Relaxed point defects in Hg2Cd2ZnTe5 (I-4m2)

Each is one defect in a periodic cell, named by the atoms that it adds and removes. Nearby atoms may have rearranged, and its site needn't be the most stable one. Unless it was free, the lattice is the bulk crystal's, which may come from another functional.

One interstitial Zn atom (Cd20Hg20Te50Zn11, charge +2), relaxed in r2SCAN+rVV10:
101
Lattice="13.6074 -4.5358 0 -4.5358 -13.6074 0 2.2679 2.2679 -16.1781" pbc="T T T"
Zn -2.251 -11.329 -16.151
Zn 2.267 -11.332 -16.151
Zn 6.796 -11.338 -16.151
Zn 6.811 -6.807 -16.161
Zn 11.327 -6.798 -16.163
Zn 2.262 -2.257 -16.156
Zn 11.342 -2.265 -16.162
Zn 11.345 -11.321 -16.138
Zn 2.278 -6.794 -16.144
Te 6.799 -9.073 -14.753
Te 6.806 -4.532 -14.767
Te 11.342 -4.532 -14.759
Te 2.26 0.009 -14.752
Te 6.803 -0.008 -14.773
Te 6.8 -13.62 -14.739
Te 11.344 -13.605 -14.734
Te 2.266 -9.063 -14.75
Te 11.336 -9.047 -14.727
Te 2.264 -4.512 -14.734
Cd 4.52 -13.601 -13.097
Cd 9.069 -13.613 -13.101
Cd 4.534 -9.069 -13.093
Cd 9.056 -9.137 -13.086
Cd 0.009 -8.999 -13.08
Cd 9.076 -4.557 -13.119
Cd -0.001 -4.532 -13.093
Cd 4.549 -4.539 -13.101
Cd 13.6 -4.535 -13.109
Cd 4.536 0.013 -13.125
Te 0.036 -11.317 -11.477
Te 9.033 -6.828 -11.47
Te 4.56 -2.253 -11.462
Te 9.04 -2.284 -11.464
Te 9.054 -11.384 -11.405
Te 4.534 -11.34 -11.439
Te 0.011 -6.756 -11.394
Te 4.529 -6.798 -11.438
Te 9.076 -15.931 -11.306
Te 13.596 -6.744 -11.302
Hg 2.275 -11.254 -9.775
Hg 6.771 -11.323 -9.754
Hg 11.33 -11.342 -9.773
Hg 6.785 -6.884 -9.779
Hg 6.801 -2.269 -9.759
Hg -2.075 -11.225 -9.695
Hg 11.142 -6.919 -9.685
Hg 2.295 -6.817 -9.746
Hg 2.435 -2.393 -9.694
Hg 11.164 -2.145 -9.694
Zn 13.619 -4.537 -9.593
Te 2.219 -13.579 -8.145
Te 2.291 -9.059 -8.056
Te 6.779 -9.084 -8.062
Te 6.86 -4.564 -8.143
Te 11.384 -4.533 -8.087
Te 2.241 0 -8.082
Te 6.787 -13.552 -8.032
Te 11.316 -13.56 -8.035
Te 11.36 -9.126 -8.032
Te 2.283 -4.589 -8.025
Hg 4.453 -13.554 -6.453
Hg 4.623 -4.61 -6.456
Hg 9.049 -13.578 -6.364
Hg 9.05 -9.128 -6.43
Hg 0.015 -9.046 -6.432
Hg 0.016 -4.598 -6.357
Hg 4.539 -9.09 -6.343
Hg 0.271 -13.626 -6.171
Hg 8.807 -4.537 -6.168
Hg 13.616 -4.539 -6.201
Te 9.057 -15.828 -4.688
Te 4.499 -11.357 -4.702
Te -0.044 -11.295 -4.717
Te 9.057 -11.333 -4.693
Te 9.125 -6.868 -4.724
Te 0.003 -6.839 -4.69
Te 4.566 -6.808 -4.712
Te 4.527 -2.356 -4.73
Te 0.01 -2.328 -4.7
Te 9.093 -2.197 -4.73
Cd 2.293 -6.805 -3.056
Cd 6.847 -6.811 -3.063
Cd 6.809 -2.266 -3.07
Cd 6.797 -15.865 -3.016
Cd -2.293 -11.333 -3.018
Cd 2.224 -11.333 -3.039
Cd 6.773 -11.348 -3.049
Cd 11.332 -11.339 -3.038
Cd 11.367 -6.792 -3.018
Cd 2.273 -2.27 -3.036
Te -2.264 -13.611 -1.388
Te 2.262 -13.613 -1.393
Te 6.805 -13.596 -1.365
Te -2.267 -9.064 -1.367
Te 2.268 -9.065 -1.382
Te 6.803 -9.073 -1.397
Te 11.334 -9.071 -1.381
Te 2.262 -4.542 -1.391
Te 6.82 -4.538 -1.411
Te 11.348 -4.527 -1.376
Zn 4.543 -4.543 -0.013

Te in place of one Hg atom (Cd20Hg19Te51Zn10, charge +2), relaxed in r2SCAN+rVV10:
100
Lattice="13.6074 -4.5358 0 -4.5358 -13.6074 0 2.2679 2.2679 -16.1781" pbc="T T T"
Zn -2.26 -11.34 -16.168
Zn 2.265 -11.332 -16.152
Zn 6.802 -11.321 -16.152
Zn 11.346 -11.317 -16.157
Zn 2.284 -6.797 -16.153
Zn 6.823 -6.801 -16.154
Zn 11.329 -6.812 -16.155
Zn 2.26 -2.28 -16.155
Zn 6.804 -2.286 -16.17
Zn 11.347 -2.27 -16.168
Te 6.803 -13.608 -14.756
Te 11.347 -13.604 -14.765
Te 11.331 -4.537 -14.755
Te 2.263 0.002 -14.757
Te 6.807 -0.004 -14.759
Te 2.279 -9.066 -14.746
Te 6.81 -9.063 -14.743
Te 11.343 -9.068 -14.741
Te 2.269 -4.534 -14.743
Te 6.808 -4.538 -14.747
Cd 4.536 -13.609 -13.088
Cd 9.085 -13.562 -13.125
Cd 9.077 -9.071 -13.09
Cd -0.001 -9.002 -13.121
Cd 4.546 -9.046 -13.084
Cd 9.068 -4.565 -13.086
Cd 13.607 -4.615 -13.125
Cd 0.002 -4.537 -13.095
Cd 4.538 -4.542 -13.094
Cd 4.528 -0.06 -13.125
Te 8.924 -15.891 -11.463
Te 0.165 -11.335 -11.468
Te 4.545 -11.331 -11.44
Te 9.064 -11.343 -11.425
Te 0.03 -6.794 -11.416
Te 4.55 -6.794 -11.424
Te 9.063 -6.817 -11.424
Te 13.59 -6.819 -11.414
Te 4.557 -2.272 -11.421
Te 9.071 -2.278 -11.44
Hg 6.802 -11.297 -9.752
Hg 11.347 -11.281 -9.822
Hg 11.311 -6.881 -9.761
Hg 2.302 -6.737 -9.757
Hg 2.274 -2.334 -9.822
Te -2.252 -11.331 -9.713
Hg 6.806 -6.807 -9.747
Hg 6.819 -2.317 -9.747
Hg 2.415 -11.329 -9.615
Hg 11.2 -2.28 -9.613
Te 2.29 -13.645 -8.076
Te 6.787 -13.569 -8.074
Te 6.798 -9.062 -8.073
Te 11.332 -9.11 -8.054
Te 2.309 -9.011 -8.078
Te 6.812 -4.551 -8.07
Te 11.314 -4.604 -8.083
Te 2.282 -4.506 -8.051
Te -2.238 -8.98 -7.965
Te 2.232 -0.068 -7.99
Hg 4.535 -13.609 -6.351
Hg 4.567 -9.075 -6.366
Hg 9.042 -9.055 -6.394
Hg 0.002 -4.551 -6.406
Hg 4.565 -4.567 -6.39
Hg 9.05 -4.549 -6.375
Hg 0.103 -13.609 -6.347
Hg 8.96 -13.604 -6.329
Hg 0.177 -9.1 -6.298
Hg 13.431 -4.514 -6.285
Te 9.079 -15.857 -4.683
Te 0.005 -11.359 -4.688
Te 4.543 -11.336 -4.713
Te 9.089 -11.32 -4.718
Te 0.001 -6.8 -4.714
Te 4.539 -6.809 -4.713
Te 9.072 -6.812 -4.716
Te 0.008 -2.292 -4.723
Te 4.532 -2.285 -4.728
Te 9.085 -2.281 -4.721
Cd 6.812 -11.343 -3.055
Cd 6.805 -6.812 -3.053
Cd 11.335 -6.812 -3.054
Cd 6.811 -2.266 -3.062
Cd 6.786 -15.864 -3.028
Cd -2.259 -11.333 -3.017
Cd 2.297 -11.337 -3.033
Cd 11.345 -11.342 -3.037
Cd 2.279 -6.818 -3.047
Cd 2.273 -2.281 -3.046
Te -2.264 -13.617 -1.392
Te 2.266 -13.611 -1.387
Te 6.807 -13.596 -1.378
Te -2.257 -9.065 -1.377
Te 2.281 -9.073 -1.38
Te 6.809 -9.078 -1.395
Te 11.334 -9.074 -1.384
Te 2.26 -4.55 -1.39
Te 6.808 -4.537 -1.399
Te 11.349 -4.543 -1.393

Te in place of one Cd atom (Cd19Hg20Te51Zn10, charge +2), relaxed in r2SCAN+rVV10:
100
Lattice="13.6074 -4.5358 0 -4.5358 -13.6074 0 2.2679 2.2679 -16.1781" pbc="T T T"
Zn 2.261 -2.264 -16.162
Zn 2.387 -11.315 -16.122
Zn 6.804 -11.328 -16.139
Zn 11.256 -11.345 -16.107
Zn 2.37 -6.804 -16.137
Zn 6.836 -6.793 -16.145
Zn 11.336 -2.276 -16.146
Zn 15.777 -2.261 -16.14
Te 6.807 -13.608 -14.754
Te 11.36 -9.067 -14.758
Te 2.269 -4.534 -14.758
Te 6.812 -4.526 -14.761
Te 11.353 -4.549 -14.763
Te 2.29 0.004 -14.766
Te 6.803 0.005 -14.776
Te 11.353 -13.615 -14.742
Te 2.285 -9.061 -14.745
Te 6.813 -9.065 -14.743
Cd 4.533 -13.613 -13.089
Cd 9.07 -13.604 -13.078
Cd 0.018 -9.065 -13.075
Cd 4.555 -9.07 -13.06
Cd 9.089 -9.075 -13.084
Cd 4.544 -4.553 -13.093
Cd 13.623 -4.558 -13.101
Cd 0.012 -4.55 -13.077
Cd 9.085 -4.537 -13.091
Cd 4.552 -0.011 -13.088
Te 9.073 -15.891 -11.451
Te 4.556 -11.35 -11.428
Te 0.023 -11.345 -11.448
Te 9.077 -11.341 -11.427
Te 0.022 -6.81 -11.421
Te 4.542 -6.802 -11.416
Te 9.087 -6.805 -11.437
Te 13.621 -6.813 -11.438
Te 4.556 -2.279 -11.447
Te 9.073 -2.27 -11.435
Hg -2.258 -11.343 -9.827
Hg 2.285 -11.346 -9.787
Hg 11.349 -11.328 -9.776
Hg 6.823 -6.811 -9.766
Hg 11.349 -6.81 -9.769
Hg 2.289 -2.317 -9.795
Hg 6.809 -2.277 -9.759
Hg 11.346 -2.28 -9.789
Hg 6.817 -11.353 -9.745
Hg 2.282 -6.821 -9.742
Te 2.302 -0.013 -8.157
Te 2.313 -13.604 -8.106
Te 6.794 -13.635 -8.1
Te -2.259 -9.089 -8.133
Te 2.321 -9.1 -8.096
Te 6.814 -9.079 -8.095
Te 11.352 -9.078 -8.093
Te 2.29 -4.544 -8.085
Te 6.827 -4.543 -8.095
Te 11.313 -4.535 -8.106
Hg 13.628 -4.777 -6.589
Hg 0.022 -13.813 -6.534
Hg 9.083 -13.47 -6.508
Hg 0.021 -8.9 -6.546
Hg 4.55 -13.615 -6.407
Hg 4.58 -9.056 -6.407
Hg 9.08 -9.087 -6.44
Hg 0.013 -4.553 -6.447
Hg 4.564 -4.56 -6.44
Hg 9.064 -4.579 -6.404
Te 9.024 -15.925 -4.907
Te 0.101 -11.356 -4.915
Te 4.498 -11.343 -4.759
Te 9.144 -2.285 -4.761
Te 9.043 -11.335 -4.721
Te 0.026 -6.796 -4.723
Te 4.554 -6.801 -4.74
Te 9.073 -6.834 -4.743
Te -0.003 -2.302 -4.724
Te 4.598 -2.305 -4.716
Te -2.239 -11.338 -3.181
Cd 6.837 -15.869 -3.053
Cd 6.747 -11.336 -3.084
Cd 11.34 -11.305 -3.12
Cd 2.307 -6.792 -3.071
Cd 6.815 -6.806 -3.073
Cd 11.319 -6.829 -3.074
Cd 2.295 -2.316 -3.126
Cd 6.898 -2.295 -3.083
Cd 2.275 -11.338 -3.047
Te 2.302 -13.622 -1.426
Te 6.794 -13.601 -1.411
Te 2.306 -9.063 -1.413
Te 6.804 -9.076 -1.417
Te 11.341 -9.086 -1.4
Te 2.263 -4.531 -1.402
Te 6.815 -4.544 -1.406
Te 11.318 -4.549 -1.423
Te -2.258 -13.703 -1.325
Te -2.261 -8.959 -1.3
Zn 9.056 -9.072 -0.011
Zn 4.543 -4.54 -0.013

One Cd vacancy (Cd19Hg20Te50Zn10, charge -2), relaxed in r2SCAN+rVV10:
99
Lattice="13.6074 -4.5358 0 -4.5358 -13.6074 0 2.2679 2.2679 -16.1781" pbc="T T T"
Te 6.811 -13.604 -14.778
Te 11.35 -13.614 -14.793
Te 2.267 -9.081 -14.795
Te 6.804 -9.077 -14.774
Te 11.358 -9.095 -14.798
Te 2.258 -4.551 -14.805
Te 6.799 -4.542 -14.775
Te 11.356 -4.529 -14.775
Te 2.287 0.012 -14.806
Te 6.797 0.02 -14.798
Cd 4.525 -13.6 -13.117
Cd 9.1 -13.629 -13.112
Cd 0.007 -9.093 -13.122
Cd 4.513 -9.087 -13.113
Cd 9.093 -9.089 -13.114
Cd 0.007 -4.548 -13.106
Cd 4.512 -4.539 -13.107
Cd 9.079 -4.53 -13.103
Cd 13.642 -4.522 -13.108
Cd 4.538 0.011 -13.107
Te 9.106 -15.878 -11.419
Te 9.085 -11.357 -11.438
Te -0.02 -11.342 -11.425
Te 4.536 -11.346 -11.424
Te -0.012 -6.824 -11.44
Te 4.518 -6.818 -11.437
Te 9.096 -6.809 -11.441
Te 13.634 -6.801 -11.447
Te 4.53 -2.265 -11.44
Te 9.073 -2.256 -11.43
Hg 6.806 -6.814 -9.767
Hg 6.817 -11.37 -9.742
Hg 11.342 -11.414 -9.711
Hg -2.256 -11.343 -9.655
Hg 2.254 -11.348 -9.746
Hg 2.242 -6.816 -9.735
Hg 11.375 -6.804 -9.737
Hg 6.795 -2.251 -9.74
Hg 11.355 -2.265 -9.747
Hg 2.274 -2.209 -9.709
Te 2.234 -13.601 -8.056
Te 6.841 -13.624 -8.052
Te 2.232 -9.09 -8.064
Te 6.808 -9.083 -8.082
Te 11.353 -9.089 -8.089
Te 2.265 -4.533 -8.085
Te 6.811 -4.541 -8.087
Te 11.387 -4.526 -8.065
Te -2.271 -9.085 -7.995
Te 2.273 0.004 -7.999
Hg 4.534 -13.614 -6.433
Hg 4.519 -9.098 -6.419
Hg 9.084 -9.116 -6.391
Hg 0.003 -4.546 -6.36
Hg 4.533 -4.505 -6.393
Hg 9.094 -4.523 -6.418
Hg 9.035 -13.819 -6.267
Hg 0.032 -13.407 -6.273
Hg 0.037 -9.292 -6.282
Hg 13.571 -4.327 -6.269
Te -0.027 -6.856 -4.757
Te 4.532 -6.814 -4.751
Te 0.038 -2.235 -4.759
Te 4.509 -11.356 -4.738
Te 9.082 -11.386 -4.743
Te 9.088 -6.807 -4.748
Te 9.117 -2.263 -4.737
Te 4.535 -2.233 -4.748
Te 9.395 -15.878 -4.48
Te -0.31 -11.347 -4.488
Cd 6.932 -15.881 -3.18
Cd 2.153 -11.341 -3.194
Cd 6.807 -11.369 -3.095
Cd 2.237 -6.814 -3.098
Cd 6.809 -6.814 -3.092
Cd 11.384 -6.799 -3.095
Cd 6.812 -2.246 -3.103
Cd 11.34 -11.469 -3.008
Cd 2.278 -2.151 -3.008
Te -2.256 -13.368 -1.593
Te -2.261 -9.32 -1.589
Te 2.262 -13.583 -1.441
Te 6.831 -13.636 -1.429
Te 2.243 -9.095 -1.442
Te 6.807 -9.087 -1.417
Te 11.344 -9.096 -1.447
Te 2.273 -4.52 -1.444
Te 6.812 -4.531 -1.428
Te 11.374 -4.523 -1.435
Zn -4.395 -13.606 -0.097
Zn -0.104 -13.599 -0.107
Zn 9.207 -13.627 -0.098
Zn -0.119 -9.083 -0.096
Zn 4.541 -13.607 -0.047
Zn 4.506 -9.083 -0.036
Zn 9.101 -9.083 -0.001
Zn 0.002 -4.539 -0.025
Zn 4.529 -4.53 -0.01
Zn 9.104 -4.527 -0.036

One Zn vacancy (Cd20Hg20Te50Zn9, charge -2), relaxed in r2SCAN+rVV10:
99
Lattice="13.6074 -4.5358 0 -4.5358 -13.6074 0 2.2679 2.2679 -16.1781" pbc="T T T"
Zn 6.856 -11.361 -16.17
Zn 2.256 -6.844 -16.176
Zn 6.812 -6.808 -16.174
Zn 11.349 -11.36 -16.072
Zn 2.255 -2.238 -16.076
Te 11.339 -13.677 -14.916
Te 2.26 0.081 -14.92
Te 6.809 -13.614 -14.76
Te 2.266 -9.096 -14.767
Te 6.81 -9.073 -14.758
Te 11.34 -9.025 -14.765
Te 2.263 -4.573 -14.765
Te 6.801 -4.533 -14.765
Te 11.341 -4.507 -14.771
Te 6.794 0.008 -14.768
Cd 9.179 -13.591 -13.186
Cd -0.108 -9.046 -13.191
Cd 13.71 -4.551 -13.189
Cd 4.424 -0.012 -13.194
Cd 4.531 -13.613 -13.122
Cd 4.519 -9.077 -13.106
Cd 9.085 -9.076 -13.09
Cd -0.004 -4.529 -13.09
Cd 4.524 -4.522 -13.096
Cd 9.089 -4.53 -13.109
Te 9.081 -15.875 -11.498
Te -0.021 -11.334 -11.504
Te 13.612 -6.777 -11.45
Te 9.075 -11.361 -11.447
Te 4.533 -11.349 -11.437
Te -0.005 -6.818 -11.45
Te 4.532 -6.802 -11.437
Te 9.082 -6.795 -11.434
Te 9.083 -2.265 -11.434
Te 4.532 -2.241 -11.45
Hg -2.273 -11.35 -9.817
Hg 6.809 -11.365 -9.763
Hg 11.341 -11.355 -9.763
Hg 2.213 -11.346 -9.809
Hg 2.249 -6.789 -9.758
Hg 6.807 -6.8 -9.76
Hg 11.363 -6.796 -9.752
Hg 6.8 -2.262 -9.772
Hg 11.39 -2.277 -9.791
Hg 2.264 -2.245 -9.765
Te 2.257 -13.594 -8.097
Te 6.822 -13.631 -8.083
Te 11.326 -13.635 -8.097
Te 2.255 -9.083 -8.107
Te 6.81 -9.083 -8.088
Te 11.355 -9.074 -8.084
Te 2.257 -4.518 -8.081
Te 6.816 -4.527 -8.082
Te 11.371 -4.524 -8.082
Te 2.25 0.02 -8.088
Hg 9.081 -13.67 -6.38
Hg -0.018 -13.605 -6.413
Hg 4.534 -13.624 -6.426
Hg -0.015 -9.082 -6.42
Hg 4.521 -9.085 -6.42
Hg 9.083 -9.083 -6.4
Hg 0 -4.487 -6.367
Hg 4.534 -4.52 -6.407
Hg 9.099 -4.531 -6.401
Hg 13.618 -4.535 -6.356
Te 9.079 -15.892 -4.675
Te 4.538 -11.351 -4.743
Te 9.079 -11.362 -4.739
Te -0.02 -11.339 -4.733
Te -0.005 -6.808 -4.745
Te 4.527 -6.81 -4.743
Te 9.097 -6.806 -4.73
Te 0.007 -2.25 -4.674
Te 4.52 -2.257 -4.729
Te 9.1 -2.262 -4.729
Cd 2.257 -11.353 -3.084
Cd 6.807 -11.364 -3.068
Cd 11.342 -11.347 -3.053
Cd 2.26 -6.792 -3.065
Cd 6.81 -6.793 -3.081
Cd 6.81 -2.261 -3.088
Cd 6.791 -15.977 -2.987
Cd -2.245 -11.443 -2.986
Cd 11.323 -6.695 -2.984
Cd 2.295 -2.157 -2.983
Te 2.321 -13.609 -1.412
Te 6.833 -13.614 -1.411
Te -2.274 -9.08 -1.411
Te 2.272 -9.08 -1.415
Te 6.805 -9.073 -1.419
Te 11.345 -9.067 -1.418
Te 2.238 -4.532 -1.413
Te 6.765 -4.527 -1.417
Te -2.333 -13.604 -1.261
Te 11.414 -4.532 -1.261
Zn -0.015 -13.615 -0.1
Zn 9.099 -4.52 -0.099
Zn 9.09 -9.026 -0.002
Zn 4.491 -4.516 -0.007
